Relaxed structures from a DFT study of Al on Si's site in ZrSiO4 (I41/amd)

They can include metastable forms and reference structures, such as a clean host or a free molecule. Learned potentials proposed many of the starting structures, and made any amorphous part.

The perfect supercell (120 O, 30 Si and 30 Zr atoms), relaxed in HSE06:
180
Lattice="-9.9233 3.3078 -8.9489 3.3078 9.9233 8.9489 9.9233 -3.3078 -8.9489" pbc="T T T"
O -0.001 1.215 -15.988
Si -0.001 0 -14.914
O 1.215 3.308 -14.497
O 1.215 0 -13.841
Zr 3.307 0 -13.423
Si 0 3.308 -13.423
O -3.308 2.093 -13.005
O 3.307 2.093 -13.005
O 0 2.093 -12.349
O -0.001 4.523 -12.349
Zr -0.001 0 -11.931
Si -3.308 3.308 -11.931
Si 3.307 3.308 -11.931
O 2.092 0 -11.514
O 4.522 0 -11.514
O 2.092 6.615 -11.514
O -4.523 3.308 -10.858
O -2.093 3.308 -10.858
O 2.092 3.308 -10.858
O 4.522 3.308 -10.858
Si 3.307 0 -10.44
Zr -6.616 3.308 -10.44
Zr -0.001 3.308 -10.44
Si 3.307 6.615 -10.44
O 6.615 -1.215 -10.022
O -0.001 1.215 -10.022
O 6.615 1.215 -10.022
O -0.001 5.4 -10.022
O -3.308 1.215 -9.366
O 3.307 1.215 -9.366
O -3.308 5.4 -9.366
O 3.307 5.4 -9.366
O 3.307 7.831 -9.366
Si -0.001 0 -8.949
Si 6.615 0 -8.948
Zr -3.308 3.308 -8.948
Zr 3.307 3.308 -8.949
Si -0.001 6.615 -8.949
O -7.831 3.308 -8.531
O -5.401 3.308 -8.531
O -1.216 3.308 -8.531
O 1.215 3.308 -8.531
O 5.4 3.308 -8.531
O 1.214 0 -7.875
O 5.4 0 -7.875
O 7.83 0 -7.875
O -1.216 6.615 -7.875
O 1.215 6.615 -7.875
O 5.4 6.615 -7.875
Zr 3.307 0 -7.457
Si -6.616 3.308 -7.457
Si -0.001 3.308 -7.457
Si 6.615 3.308 -7.457
Zr -3.308 6.615 -7.457
Zr 3.307 6.615 -7.457
O -3.308 2.093 -7.039
O 3.307 2.093 -7.039
O -3.308 4.523 -7.039
O 3.307 4.523 -7.039
O 3.307 8.708 -7.039
O 6.615 -2.093 -6.383
O -0.001 2.093 -6.383
O 6.615 2.093 -6.383
O -6.616 4.523 -6.383
O -0.001 4.523 -6.383
O 6.615 4.523 -6.383
O -0.001 8.708 -6.383
Zr -0.001 0 -5.966
Zr 6.615 0 -5.966
Si -3.308 3.308 -5.966
Si 3.307 3.308 -5.966
Zr -6.616 6.615 -5.966
Zr -0.001 6.615 -5.965
Zr 6.615 6.615 -5.966
O 2.092 0 -5.548
O 4.522 0 -5.548
O 8.708 0 -5.548
O -4.523 6.615 -5.548
O -2.093 6.615 -5.548
O 2.092 6.615 -5.548
O 4.522 6.615 -5.548
O -4.523 3.308 -4.892
O -2.093 3.308 -4.892
O 2.092 3.308 -4.892
O 4.522 3.308 -4.892
O 8.708 3.308 -4.892
O -2.093 9.923 -4.892
O 2.092 9.923 -4.892
Si 3.307 0 -4.474
Zr -0.001 3.308 -4.474
Zr 6.615 3.308 -4.474
Si -3.308 6.615 -4.474
Si 3.307 6.615 -4.474
Zr -0.001 9.923 -4.474
O -0.001 1.215 -4.056
O 6.615 1.215 -4.056
O -0.001 5.4 -4.056
O 6.615 5.4 -4.056
O -6.616 7.83 -4.056
O -0.001 7.831 -4.056
O 6.615 7.831 -4.056
O -3.308 1.215 -3.4
O 3.307 1.215 -3.4
O -3.308 5.4 -3.4
O 3.307 5.4 -3.4
O 9.923 5.4 -3.4
O -3.308 7.83 -3.4
O 3.307 7.831 -3.4
Si -0.001 0 -2.983
Zr -3.308 3.308 -2.983
Zr 3.307 3.308 -2.983
Zr 9.923 3.308 -2.983
Si -0.001 6.615 -2.983
Si 6.615 6.615 -2.983
Zr -3.308 9.923 -2.983
O -1.216 3.308 -2.565
O 1.215 3.308 -2.565
O 5.4 3.308 -2.565
O 7.83 3.308 -2.565
O -5.401 9.923 -2.565
O -1.216 9.923 -2.565
O 1.215 9.923 -2.565
O 1.215 0 -1.909
O -1.216 6.615 -1.909
O 1.215 6.615 -1.909
O 5.4 6.615 -1.909
O 7.83 6.615 -1.909
Si -0.001 3.308 -1.491
Si 6.615 3.308 -1.491
Zr -3.308 6.615 -1.491
Zr 3.307 6.615 -1.491
Zr 9.923 6.615 -1.491
Si -0.001 9.923 -1.491
O 3.307 2.093 -1.073
O 3.307 4.523 -1.073
O 9.923 4.523 -1.073
O -3.308 8.708 -1.073
O 3.307 8.708 -1.073
O -3.308 11.138 -1.073
O -0.001 2.093 -0.417
O 0 4.523 -0.417
O 6.615 4.523 -0.417
O -0.001 8.708 -0.417
O 6.615 8.708 -0.417
Zr -0.001 0 0
Si 3.307 3.308 0
Zr -0.001 6.615 0
Zr 6.615 6.615 0
Si -3.308 9.923 0
O -2.093 6.615 0.418
O 2.092 6.615 0.418
O 4.522 6.615 0.418
O 8.708 6.615 0.418
O 11.138 6.615 0.418
O 2.092 3.308 1.074
O 4.522 3.308 1.074
O -2.093 9.923 1.074
O 2.092 9.923 1.074
Zr -0.001 3.308 1.492
Si 3.307 6.615 1.492
Si 9.923 6.615 1.492
Zr -0.001 9.923 1.492
O 0 5.4 1.91
O 6.615 5.4 1.91
O -0.001 7.831 1.91
O 6.615 7.83 1.91
O 3.307 5.4 2.566
O 3.307 7.83 2.566
O -3.308 12.016 2.566
Si -0.001 6.615 2.983
Si 6.615 6.615 2.983
O -1.216 9.923 3.401
O 1.215 9.923 3.401
O 1.215 6.615 4.057
O 5.4 6.615 4.057
Zr 3.307 6.615 4.475
Si -0.001 9.923 4.475
O 3.307 8.708 4.893
O 6.615 8.708 5.549
O 2.092 9.923 7.04

A periodic cell (1 Al, 120 O, 29 Si and 30 Zr atoms, charge -1), relaxed in HSE06:
180
Lattice="-9.9233 3.3078 -8.9489 3.3078 9.9233 8.9489 9.9233 -3.3078 -8.9489" pbc="T T T"
O 0.001 1.213 -15.991
O 1.22 3.31 -14.487
O 1.213 0.001 -13.838
Zr 3.303 -0.001 -13.414
Si -0.001 3.308 -13.418
O -3.309 2.047 -13.112
O 3.306 2.094 -12.999
O -0.008 4.526 -12.35
O -0.009 2.09 -12.349
Zr -0.009 0.007 -11.931
Al -3.308 3.308 -11.931
Si 3.3 3.31 -11.928
O 2.091 -0.002 -11.512
O 4.522 0.001 -11.51
O 2.092 6.618 -11.516
O 2.092 3.31 -10.853
O 4.523 3.309 -10.865
O -4.569 3.308 -10.751
O -2.048 3.307 -10.75
Si 3.305 -0.001 -10.438
Zr -6.576 3.308 -10.409
Zr -0.04 3.307 -10.409
Si 3.307 6.616 -10.442
O 6.615 -1.216 -10.025
O 0.01 1.208 -10.014
O 6.615 1.216 -10.025
O 0.009 5.405 -10.016
O -3.308 1.198 -9.352
O 3.306 1.214 -9.367
O -3.309 5.417 -9.352
O 3.307 5.402 -9.368
O 3.308 7.829 -9.368
Zr -3.308 3.308 -8.963
Zr 3.299 3.309 -8.957
Si 6.615 0 -8.949
Si 0.002 6.618 -8.946
O 5.396 3.327 -8.551
O -7.838 3.307 -8.513
O -5.405 3.307 -8.475
O -1.211 3.309 -8.474
O 1.221 3.309 -8.513
O 1.218 -0.006 -7.869
O 5.393 -0.001 -7.888
O 7.838 0.001 -7.888
O -1.213 6.617 -7.872
O 1.217 6.62 -7.873
O 5.397 6.612 -7.873
Zr 3.314 0 -7.452
Si 6.613 3.322 -7.481
Zr -3.309 6.609 -7.461
Zr 3.307 6.616 -7.457
Si -6.63 3.305 -7.433
Si 0.014 3.31 -7.433
O -3.307 2.085 -7.026
O 3.306 2.095 -7.041
O -3.309 4.53 -7.026
O 3.303 4.526 -7.04
O 3.311 8.706 -7.041
O 6.616 -2.097 -6.439
O 0.018 2.092 -6.363
O 6.614 2.097 -6.438
O -6.635 4.524 -6.363
O 0.019 4.527 -6.362
O 6.614 4.529 -6.4
O 0.001 8.702 -6.4
Zr 0.003 0 -5.96
Zr 6.615 0 -5.95
Si -3.308 3.308 -5.965
Si 3.305 3.31 -5.967
Zr -6.619 6.615 -5.96
Zr 0 6.624 -5.957
Zr 6.614 6.607 -5.957
Si 3.31 9.921 -5.968
O 4.506 0 -5.562
O 8.725 0 -5.562
O 2.087 -0.002 -5.538
O -4.526 6.618 -5.545
O -2.094 6.617 -5.547
O 2.094 6.616 -5.545
O 4.521 6.615 -5.545
O -4.524 3.308 -4.888
O -2.092 3.308 -4.888
O 2.094 3.307 -4.888
O 4.518 3.318 -4.898
O 8.715 3.319 -4.9
O -2.1 9.912 -4.9
O 2.096 9.913 -4.898
Si 3.308 0 -4.468
Zr 0.004 3.309 -4.465
Zr 6.616 3.268 -4.504
Si -3.309 6.618 -4.476
Si 3.307 6.616 -4.471
Zr -0.001 9.963 -4.505
O 6.615 1.26 -4.163
O 6.612 5.4 -4.061
O -6.619 7.832 -4.056
O 0.002 7.831 -4.061
O 0.001 1.214 -4.05
O 0.001 5.4 -4.049
O 6.614 7.831 -4.049
O -3.309 1.215 -3.404
O 3.316 1.218 -3.4
O -3.308 5.401 -3.404
O 3.305 5.4 -3.398
O 9.924 5.399 -3.402
O -3.31 7.832 -3.402
O 3.309 7.831 -3.398
Si 0.007 -0.002 -2.979
Zr -3.308 3.308 -2.982
Zr 3.316 3.301 -2.982
Zr 9.916 3.3 -2.983
Si 0.002 6.623 -2.986
Si 6.613 6.608 -2.986
Zr -3.301 9.932 -2.983
O -1.215 3.307 -2.561
O 1.216 3.309 -2.563
O 5.397 3.3 -2.563
O 7.833 3.299 -2.564
O -5.401 9.921 -2.567
O -1.218 9.932 -2.564
O 1.218 9.931 -2.563
O 1.215 -0.002 -1.904
O -1.215 6.617 -1.914
O 1.216 6.618 -1.909
O 5.399 6.613 -1.909
O 7.829 6.614 -1.915
Si 0.002 3.309 -1.489
Si 6.615 3.307 -1.496
Zr -3.31 6.62 -1.5
Zr 3.307 6.615 -1.491
Zr 9.924 6.612 -1.499
Si 0 9.924 -1.496
O 3.296 2.1 -1.065
O 3.307 4.527 -1.069
O 9.922 4.522 -1.076
O -3.307 8.71 -1.076
O 3.307 8.703 -1.068
O -3.318 11.134 -1.066
O 0.001 2.093 -0.418
O 0.003 4.526 -0.42
O 6.613 4.528 -0.426
O 0.001 8.703 -0.427
O 6.612 8.705 -0.42
Zr 0.008 -0.001 -0.008
Si 3.303 3.313 0.005
Zr -0.001 6.619 -0.005
Zr 6.615 6.612 -0.005
Si -3.31 9.921 0.003
Si 3.311 9.918 0.006
O -2.092 6.634 0.399
O 2.093 6.616 0.419
O 4.522 6.615 0.419
O 8.707 6.597 0.398
O 11.142 6.596 0.397
O 2.089 3.313 1.08
O 4.518 3.31 1.08
O -2.096 9.922 1.077
O 2.097 9.921 1.08
Zr -0.007 3.308 1.496
Si 3.307 6.616 1.492
Si 9.925 6.601 1.468
Zr 0 9.93 1.488
O 0.002 5.405 1.905
O 6.61 5.397 1.904
O 0.005 7.834 1.904
O 6.613 7.826 1.904
O 3.307 5.401 2.565
O 3.308 7.83 2.566
O -3.327 12.012 2.587
Si 0.004 6.62 2.979
Si 6.61 6.611 2.979
O -1.215 9.922 3.402
O 1.218 9.92 3.404
O 1.219 6.615 4.053
O 5.395 6.616 4.052
Zr 3.307 6.616 4.476
Si 0 9.921 4.473
O 3.31 8.707 4.893
O 6.623 8.705 5.548
O 2.092 9.922 7.033

The perfect supercell (120 O, 30 Si and 30 Zr atoms), relaxed in DD-r2SCAN (25.7% exact exchange):
180
Lattice="-9.8774 3.2925 -8.9279 3.2925 9.8774 8.9279 9.8774 -3.2925 -8.9279" pbc="T T T"
O 0 1.21 -15.945
Si -0.001 0 -14.879
O 1.21 3.292 -14.457
O 1.21 0 -13.814
Zr 3.292 0 -13.391
Si 0 3.292 -13.391
O -3.293 2.082 -12.969
O 3.292 2.082 -12.969
O 0 2.082 -12.326
O 0 4.503 -12.326
Zr -0.001 0 -11.903
Si -3.293 3.292 -11.903
Si 3.292 3.292 -11.903
O 2.081 0 -11.481
O 4.503 0 -11.481
O 2.081 6.585 -11.481
O -4.504 3.292 -10.838
O -2.082 3.292 -10.838
O 2.081 3.292 -10.838
O 4.503 3.292 -10.838
Si 3.292 0 -10.416
Zr -6.586 3.292 -10.415
Zr -0.001 3.292 -10.416
Si 3.292 6.585 -10.415
O 6.584 -1.211 -9.993
O -0.001 1.21 -9.993
O 6.584 1.21 -9.993
O -0.001 5.374 -9.993
O -3.293 1.21 -9.35
O 3.292 1.21 -9.35
O -3.293 5.374 -9.35
O 3.292 5.374 -9.35
O 3.292 7.795 -9.35
Si -0.001 0 -8.928
Si 6.584 0 -8.927
Zr -3.293 3.292 -8.927
Zr 3.292 3.292 -8.928
Si -0.001 6.585 -8.928
O -7.796 3.292 -8.505
O -5.375 3.292 -8.505
O -1.211 3.292 -8.505
O 1.21 3.292 -8.505
O 5.374 3.292 -8.505
O 1.21 0 -7.862
O 5.374 0 -7.862
O 7.795 0 -7.862
O -1.211 6.585 -7.862
O 1.21 6.585 -7.862
O 5.374 6.585 -7.862
Zr 3.292 0 -7.44
Si -6.585 3.292 -7.439
Si -0.001 3.292 -7.44
Si 6.584 3.292 -7.439
Zr -3.293 6.585 -7.44
Zr 3.292 6.585 -7.44
O -3.293 2.082 -7.017
O 3.292 2.082 -7.017
O -3.293 4.503 -7.017
O 3.292 4.503 -7.017
O 3.292 8.667 -7.017
O 6.584 -2.082 -6.374
O -0.001 2.082 -6.374
O 6.584 2.082 -6.374
O -6.585 4.503 -6.374
O 0 4.503 -6.374
O 6.584 4.503 -6.374
O -0.001 8.667 -6.374
Zr -0.001 0 -5.952
Zr 6.584 0 -5.952
Si -3.293 3.292 -5.952
Si 3.292 3.292 -5.952
Zr -6.585 6.585 -5.952
Zr -0.001 6.585 -5.951
Zr 6.584 6.585 -5.951
O 2.081 0 -5.529
O 4.503 0 -5.529
O 8.666 0 -5.529
O -4.504 6.585 -5.529
O -2.082 6.585 -5.529
O 2.081 6.585 -5.529
O 4.503 6.585 -5.529
O -4.504 3.292 -4.886
O -2.082 3.292 -4.886
O 2.081 3.292 -4.886
O 4.503 3.292 -4.886
O 8.666 3.292 -4.886
O -2.082 9.877 -4.886
O 2.081 9.877 -4.886
Si 3.292 0 -4.464
Zr -0.001 3.292 -4.464
Zr 6.584 3.292 -4.464
Si -3.293 6.585 -4.464
Si 3.292 6.585 -4.463
Zr -0.001 9.877 -4.464
O -0.001 1.21 -4.041
O 6.584 1.21 -4.041
O -0.001 5.374 -4.041
O 6.584 5.374 -4.041
O -6.585 7.795 -4.041
O -0.001 7.795 -4.041
O 6.584 7.795 -4.041
O -3.293 1.21 -3.398
O 3.292 1.21 -3.398
O -3.293 5.374 -3.398
O 3.292 5.374 -3.398
O 9.877 5.374 -3.398
O -3.293 7.795 -3.398
O 3.292 7.795 -3.398
Si -0.001 0 -2.976
Zr -3.293 3.292 -2.976
Zr 3.292 3.292 -2.976
Zr 9.877 3.292 -2.976
Si -0.001 6.585 -2.976
Si 6.584 6.585 -2.976
Zr -3.293 9.877 -2.976
O -1.211 3.292 -2.553
O 1.21 3.292 -2.553
O 5.374 3.292 -2.553
O 7.795 3.292 -2.554
O -5.375 9.877 -2.553
O -1.211 9.877 -2.553
O 1.21 9.877 -2.553
O 1.21 0 -1.91
O -1.211 6.585 -1.91
O 1.21 6.585 -1.91
O 5.374 6.585 -1.91
O 7.795 6.585 -1.91
Si -0.001 3.292 -1.488
Si 6.584 3.292 -1.488
Zr -3.293 6.585 -1.488
Zr 3.292 6.585 -1.488
Zr 9.877 6.585 -1.488
Si -0.001 9.877 -1.488
O 3.292 2.082 -1.065
O 3.292 4.503 -1.065
O 9.877 4.503 -1.066
O -3.293 8.667 -1.065
O 3.292 8.667 -1.065
O -3.293 11.088 -1.065
O -0.001 2.082 -0.422
O 0 4.503 -0.422
O 6.584 4.503 -0.422
O -0.001 8.667 -0.422
O 6.584 8.667 -0.422
Zr -0.001 0 0
Si 3.292 3.292 0
Zr -0.001 6.585 0
Zr 6.584 6.585 0
Si -3.293 9.877 0
O -2.082 6.585 0.423
O 2.081 6.585 0.423
O 4.502 6.585 0.422
O 8.666 6.585 0.423
O 11.087 6.585 0.423
O 2.081 3.292 1.066
O 4.503 3.292 1.066
O -2.082 9.877 1.066
O 2.081 9.877 1.066
Zr -0.001 3.292 1.488
Si 3.292 6.585 1.488
Si 9.877 6.585 1.488
Zr -0.001 9.877 1.488
O 0 5.374 1.91
O 6.584 5.374 1.91
O -0.001 7.795 1.91
O 6.584 7.795 1.91
O 3.292 5.374 2.554
O 3.292 7.795 2.554
O -3.293 11.959 2.554
Si -0.001 6.585 2.976
Si 6.584 6.585 2.976
O -1.211 9.877 3.399
O 1.21 9.877 3.398
O 1.21 6.585 4.042
O 5.374 6.585 4.042
Zr 3.292 6.585 4.464
Si -0.001 9.877 4.464
O 3.292 8.667 4.886
O 6.584 8.667 5.53
O 2.081 9.877 7.018

A periodic cell (1 Al, 120 O, 29 Si and 30 Zr atoms, charge -1), relaxed in DD-r2SCAN (25.7% exact exchange):
180
Lattice="-9.8774 3.2925 -8.9279 3.2925 9.8774 8.9279 9.8774 -3.2925 -8.9279" pbc="T T T"
O 0.001 1.208 -15.948
O 1.216 3.294 -14.448
O 1.209 0.001 -13.811
Zr 3.288 -0.002 -13.383
Si -0.002 3.292 -13.387
O -3.294 2.037 -13.076
O 3.291 2.082 -12.964
O -0.008 2.079 -12.326
O -0.008 4.506 -12.327
Zr -0.008 0.006 -11.903
Al -3.293 3.292 -11.903
Si 3.284 3.294 -11.9
O 2.08 -0.002 -11.48
O 4.502 0 -11.478
O 2.081 6.587 -11.484
O 2.081 3.295 -10.833
O 4.503 3.294 -10.845
O -4.549 3.293 -10.731
O -2.038 3.292 -10.731
Si 3.29 -0.001 -10.414
Zr -6.548 3.293 -10.386
Zr -0.038 3.292 -10.386
Si 3.292 6.585 -10.418
O 6.585 -1.211 -9.997
O 0.011 1.203 -9.986
O 6.584 1.211 -9.997
O 0.01 5.379 -9.987
O 3.29 1.21 -9.35
O 3.292 5.376 -9.352
O 3.292 7.794 -9.352
O -3.293 1.193 -9.335
O -3.293 5.391 -9.335
Si 6.584 0 -8.928
Zr -3.293 3.292 -8.944
Zr 3.284 3.293 -8.935
Si 0.002 6.588 -8.925
O -7.802 3.291 -8.489
O -5.379 3.292 -8.451
O -1.207 3.293 -8.451
O 1.216 3.293 -8.489
O 5.37 3.311 -8.526
O 1.213 -0.006 -7.856
O 5.367 -0.001 -7.874
O 7.802 0.001 -7.874
O -1.208 6.586 -7.859
O 1.213 6.589 -7.86
O 5.371 6.581 -7.86
Si 6.582 3.306 -7.463
Zr 3.298 0 -7.435
Si -6.599 3.29 -7.416
Si 0.013 3.295 -7.416
Zr -3.293 6.579 -7.444
Zr 3.292 6.585 -7.44
O -3.292 2.075 -7.005
O 3.29 2.084 -7.02
O -3.294 4.51 -7.005
O 3.288 4.506 -7.019
O 3.296 8.664 -7.019
O 6.585 -2.086 -6.428
O 0.018 2.081 -6.354
O 6.584 2.085 -6.428
O -6.604 4.503 -6.354
O 0.018 4.507 -6.353
O 6.583 4.509 -6.39
O 0.001 8.66 -6.39
Si -3.293 3.292 -5.952
Si 3.289 3.294 -5.954
Si 3.295 9.875 -5.954
Zr 0.002 0 -5.946
Zr 6.584 0 -5.935
Zr -6.588 6.585 -5.946
Zr 0 6.593 -5.944
Zr 6.584 6.577 -5.944
O 2.076 -0.002 -5.52
O 4.485 0 -5.544
O 8.683 0 -5.544
O -4.507 6.588 -5.527
O -2.083 6.587 -5.529
O 2.083 6.585 -5.528
O 4.501 6.584 -5.528
O -4.504 3.292 -4.883
O -2.082 3.292 -4.883
O 2.082 3.291 -4.883
O 4.498 3.303 -4.892
O 8.674 3.304 -4.893
O -2.09 9.866 -4.893
O 2.086 9.867 -4.892
Si 3.293 0 -4.459
Zr 0.003 3.294 -4.455
Zr 6.585 3.255 -4.493
Si -3.294 6.587 -4.466
Si 3.292 6.585 -4.461
Zr -0.001 9.915 -4.493
O 6.585 1.255 -4.148
O 0.001 1.21 -4.036
O 0.001 5.374 -4.034
O 6.582 5.374 -4.046
O -6.588 7.796 -4.041
O 0.002 7.796 -4.046
O 6.583 7.796 -4.034
O -3.294 1.21 -3.401
O 3.299 1.213 -3.398
O -3.293 5.374 -3.401
O 3.29 5.374 -3.395
O 9.879 5.373 -3.399
O -3.295 7.797 -3.399
O 3.294 7.795 -3.395
Si 0.007 -0.002 -2.972
Zr -3.293 3.292 -2.976
Zr 3.3 3.286 -2.975
Zr 9.87 3.284 -2.976
Si 0.001 6.592 -2.979
Si 6.583 6.577 -2.979
Zr -3.286 9.885 -2.976
O 1.211 3.294 -2.552
O 5.371 3.285 -2.552
O 7.798 3.285 -2.553
O -5.375 9.875 -2.556
O -1.214 9.885 -2.553
O 1.213 9.884 -2.552
O -1.211 3.292 -2.55
O 1.211 -0.003 -1.905
O -1.211 6.586 -1.915
O 1.211 6.588 -1.91
O 5.373 6.582 -1.91
O 7.794 6.584 -1.915
Si 0.001 3.293 -1.486
Si 6.584 3.291 -1.493
Zr -3.294 6.588 -1.496
Zr 3.292 6.585 -1.488
Zr 9.878 6.581 -1.496
Si -0.001 9.878 -1.493
O 3.28 2.089 -1.058
O 3.292 4.508 -1.061
O 9.876 4.502 -1.069
O -3.292 8.668 -1.069
O 3.292 8.662 -1.061
O -3.304 11.083 -1.06
O 0.001 2.082 -0.422
O 0.002 4.506 -0.424
O 6.583 4.508 -0.431
O 0.001 8.661 -0.431
O 6.582 8.664 -0.424
Zr 0.007 -0.001 -0.008
Si 3.288 3.297 0.005
Zr -0.001 6.588 -0.005
Zr 6.585 6.582 -0.005
Si -3.295 9.874 0.003
Si 3.296 9.872 0.005
O -2.082 6.603 0.403
O 2.082 6.585 0.423
O 4.502 6.585 0.423
O 8.666 6.566 0.403
O 11.091 6.566 0.402
O 2.078 3.298 1.072
O 4.498 3.294 1.071
O -2.085 9.876 1.069
O 2.086 9.875 1.072
Zr -0.007 3.293 1.493
Si 3.292 6.585 1.488
Si 9.879 6.571 1.465
Zr 0 9.883 1.484
O 0.002 5.379 1.905
O 6.579 5.371 1.905
O 0.005 7.799 1.905
O 6.582 7.791 1.905
O 3.292 5.375 2.554
O 3.292 7.795 2.554
O -3.312 11.955 2.575
Si 0.004 6.589 2.972
Si 6.58 6.581 2.972
O -1.211 9.875 3.399
O 1.213 9.874 3.401
O 1.215 6.585 4.038
O 5.369 6.585 4.038
Zr 3.292 6.585 4.465
Si 0 9.875 4.462
O 3.295 8.666 4.887
O 6.592 8.663 5.529
O 2.081 9.876 7.011

The perfect supercell (120 O, 30 Si and 30 Zr atoms), relaxed in r2SCAN:
180
Lattice="-9.9343 3.3114 -8.9818 3.3114 9.9343 8.9818 9.9343 -3.3114 -8.9818" pbc="T T T"
O -0.001 1.218 -16.042
Si -0.001 0 -14.969
O 1.218 3.311 -14.545
O 1.218 0 -13.896
Zr 3.311 0 -13.472
Si -0.001 3.311 -13.472
O -3.312 2.093 -13.048
O 3.311 2.093 -13.048
O 0 2.093 -12.399
O -0.001 4.53 -12.399
Zr -0.001 0 -11.975
Si -3.312 3.311 -11.975
Si 3.311 3.311 -11.975
O 2.092 0 -11.551
O 4.529 0 -11.551
O 2.092 6.623 -11.551
O -4.53 3.311 -10.902
O -2.093 3.311 -10.903
O 2.092 3.311 -10.903
O 4.529 3.311 -10.903
Si 3.311 0 -10.478
Zr -6.623 3.311 -10.478
Zr -0.001 3.311 -10.478
Si 3.311 6.623 -10.478
O 6.622 -1.219 -10.054
O -0.001 1.218 -10.054
O 6.622 1.218 -10.054
O -0.001 5.404 -10.054
O -3.312 1.218 -9.405
O 3.311 1.218 -9.406
O -3.312 5.404 -9.406
O 3.311 5.404 -9.406
O 3.311 7.841 -9.405
Si -0.001 0 -8.981
Si 6.622 0 -8.981
Zr -3.312 3.311 -8.981
Zr 3.311 3.311 -8.981
Si -0.001 6.623 -8.981
O -7.842 3.311 -8.557
O -5.405 3.311 -8.557
O -1.219 3.311 -8.557
O 1.218 3.311 -8.557
O 5.404 3.311 -8.557
O 1.218 0 -7.909
O 5.404 0 -7.909
O 7.841 0 -7.909
O -1.219 6.623 -7.909
O 1.218 6.623 -7.909
O 5.404 6.623 -7.909
Zr 3.311 0 -7.484
Si -6.623 3.311 -7.484
Si -0.001 3.311 -7.484
Si 6.622 3.311 -7.484
Zr -3.312 6.623 -7.484
Zr 3.311 6.623 -7.484
O -3.312 2.093 -7.06
O 3.311 2.093 -7.06
O -3.312 4.53 -7.06
O 3.311 4.53 -7.06
O 3.311 8.716 -7.06
O 6.622 -2.093 -6.412
O -0.001 2.093 -6.412
O 6.622 2.093 -6.412
O -6.623 4.53 -6.412
O -0.001 4.53 -6.412
O 6.622 4.53 -6.412
O -0.001 8.716 -6.412
Zr -0.001 0 -5.988
Zr 6.622 0 -5.987
Si -3.312 3.311 -5.988
Si 3.311 3.311 -5.987
Zr -6.623 6.623 -5.988
Zr -0.001 6.623 -5.987
Zr 6.622 6.623 -5.987
O 2.092 0 -5.563
O 4.529 0 -5.563
O 8.715 0 -5.563
O -4.53 6.623 -5.563
O -2.094 6.623 -5.563
O 2.092 6.623 -5.563
O 4.529 6.623 -5.563
O -4.53 3.311 -4.915
O -2.093 3.311 -4.915
O 2.092 3.311 -4.915
O 4.529 3.311 -4.915
O 8.715 3.311 -4.915
O -2.093 9.934 -4.915
O 2.092 9.934 -4.915
Si 3.311 0 -4.49
Zr -0.001 3.311 -4.491
Zr 6.622 3.311 -4.49
Si -3.312 6.623 -4.49
Si 3.311 6.623 -4.49
Zr -0.001 9.934 -4.49
O -0.001 1.218 -4.066
O 6.622 1.218 -4.066
O -0.001 5.404 -4.066
O 6.622 5.404 -4.066
O -6.623 7.841 -4.066
O -0.001 7.841 -4.066
O 6.622 7.841 -4.066
O -3.312 1.218 -3.418
O 3.311 1.218 -3.418
O -3.312 5.404 -3.418
O 3.311 5.404 -3.418
O 9.934 5.404 -3.418
O -3.312 7.841 -3.418
O 3.311 7.841 -3.418
Si -0.001 0 -2.994
Zr -3.312 3.311 -2.994
Zr 3.311 3.311 -2.994
Zr 9.934 3.311 -2.994
Si -0.001 6.623 -2.994
Si 6.622 6.623 -2.994
Zr -3.312 9.934 -2.994
O -1.219 3.311 -2.569
O 1.218 3.311 -2.569
O 5.404 3.311 -2.569
O 7.841 3.311 -2.569
O -5.405 9.934 -2.569
O -1.219 9.934 -2.569
O 1.218 9.934 -2.569
O 1.218 0 -1.921
O -1.219 6.623 -1.921
O 1.218 6.623 -1.921
O 5.404 6.623 -1.921
O 7.841 6.623 -1.921
Si -0.001 3.311 -1.497
Si 6.622 3.311 -1.497
Zr -3.312 6.623 -1.497
Zr 3.311 6.623 -1.497
Zr 9.934 6.623 -1.497
Si -0.001 9.934 -1.497
O 3.311 2.093 -1.072
O 3.311 4.53 -1.072
O 9.934 4.53 -1.072
O -3.312 8.716 -1.073
O 3.311 8.716 -1.072
O -3.312 11.153 -1.073
O -0.001 2.093 -0.424
O 0 4.53 -0.424
O 6.622 4.53 -0.424
O 0 8.716 -0.424
O 6.622 8.716 -0.424
Zr -0.001 0 0
Si 3.311 3.311 0
Zr -0.001 6.623 0
Zr 6.622 6.623 0
Si -3.312 9.934 0
O -2.093 6.623 0.425
O 2.092 6.623 0.425
O 4.529 6.623 0.424
O 8.715 6.623 0.425
O 11.152 6.623 0.424
O 2.092 3.311 1.073
O 4.529 3.311 1.073
O -2.093 9.934 1.073
O 2.092 9.934 1.073
Zr -0.001 3.311 1.497
Si 3.311 6.623 1.497
Si 9.934 6.623 1.497
Zr -0.001 9.934 1.497
O -0.001 5.404 1.921
O 6.622 5.404 1.921
O -0.001 7.841 1.921
O 6.622 7.841 1.921
O 3.311 5.404 2.57
O 3.311 7.841 2.57
O -3.312 12.027 2.57
Si -0.001 6.623 2.994
Si 6.622 6.623 2.994
O -1.219 9.934 3.418
O 1.218 9.934 3.418
O 1.218 6.623 4.067
O 5.404 6.623 4.067
Zr 3.311 6.623 4.491
Si -0.001 9.934 4.491
O 3.311 8.716 4.915
O 6.622 8.716 5.564
O 2.092 9.934 7.061
